Relaxed structures: AgCd2GaTe4

In AgCd2GaTe4, every Cd atom was replaced by Mg, Zn or Hg. Each began in the structure of AgCd2GaTe4, and the atoms and the lattice relaxed within its symmetry.

AgCd2GaTe4 (I-42m), relaxed in r2SCAN (our DFT code):
{"group": "I-42m", "cell": {"a": 6.464, "c": 12.618}, "sites": [["Ag", "2a", 0, 0, 0], ["Cd", "4d", 0, 0.5, 0.25], ["Ga", "2b", 0, 0, 0.5], ["Te", "8i", 0.2391, 0.2391, 0.6177]]}

AgCd2GaTe4 (I-42m), relaxed in optPBE-vdW (VASP):
{"group": "I-42m", "cell": {"a": 6.548, "c": 12.808}, "sites": [["Ag", "2a", 0, 0, 0], ["Cd", "4d", 0, 0.5, 0.25], ["Ga", "2b", 0, 0, 0.5], ["Te", "8i", 0.2403, 0.2403, 0.6177]]}

AgMg2GaTe4 (I-42m), relaxed in r2SCAN (our DFT code):
{"group": "I-42m", "cell": {"a": 6.435, "c": 12.466}, "sites": [["Ag", "2a", 0, 0, 0], ["Ga", "2b", 0, 0, 0.5], ["Mg", "4d", 0, 0.5, 0.25], ["Te", "8i", 0.2379, 0.2379, 0.6209]]}

AgMg2GaTe4 (I-42m), relaxed in PBEsol (our DFT code):
{"group": "I-42m", "cell": {"a": 6.363, "c": 12.477}, "sites": [["Ag", "2a", 0, 0, 0], ["Ga", "2b", 0, 0, 0.5], ["Mg", "4d", 0, 0.5, 0.25], ["Te", "8i", 0.2409, 0.2409, 0.6196]]}

AgMg2GaTe4 (I-42m), relaxed in optPBE-vdW (VASP):
{"group": "I-42m", "cell": {"a": 6.505, "c": 12.59}, "sites": [["Ag", "2a", 0, 0, 0], ["Ga", "2b", 0, 0, 0.5], ["Mg", "4d", 0, 0.5, 0.25], ["Te", "8i", 0.2392, 0.2392, 0.622]]}

AgZn2GaTe4 (I-42m), relaxed in optPBE-vdW (VASP):
{"group": "I-42m", "cell": {"a": 6.325, "c": 12.39}, "sites": [["Ag", "2a", 0, 0, 0], ["Ga", "2b", 0, 0, 0.5], ["Te", "8i", 0.2419, 0.2419, 0.6279], ["Zn", "4d", 0, 0.5, 0.25]]}

AgHg2GaTe4 (I-42m), relaxed in optPBE-vdW (VASP):
{"group": "I-42m", "cell": {"a": 6.558, "c": 12.902}, "sites": [["Ag", "2a", 0, 0, 0], ["Ga", "2b", 0, 0, 0.5], ["Hg", "4d", 0, 0.5, 0.25], ["Te", "8i", 0.2412, 0.2412, 0.6163]]}

AgHg2GaTe4 (I-42m), held on the lattice of AgCd2GaTe4, relaxed in r2SCAN (our DFT code):
{"group": "I-42m", "cell": {"a": 6.464, "c": 12.62}, "sites": [["Ag", "2a", 0, 0, 0], ["Ga", "2b", 0, 0, 0.5], ["Hg", "4d", 0, 0.5, 0.25], ["Te", "8i", 0.2401, 0.2401, 0.6169]]}

AgHg2GaTe4 (I-42m), held on the lattice of AgCd2GaTe4, relaxed in PBEsol (our DFT code):
{"group": "I-42m", "cell": {"a": 6.378, "c": 12.566}, "sites": [["Ag", "2a", 0, 0, 0], ["Ga", "2b", 0, 0, 0.5], ["Hg", "4d", 0, 0.5, 0.25], ["Te", "8i", 0.243, 0.243, 0.617]]}

AgHg2GaTe4 (I-42m), held on the lattice of AgCd2GaTe4, relaxed in optPBE-vdW (VASP):
{"group": "I-42m", "cell": {"a": 6.548, "c": 12.808}, "sites": [["Ag", "2a", 0, 0, 0], ["Ga", "2b", 0, 0, 0.5], ["Hg", "4d", 0, 0.5, 0.25], ["Te", "8i", 0.2412, 0.2412, 0.6163]]}
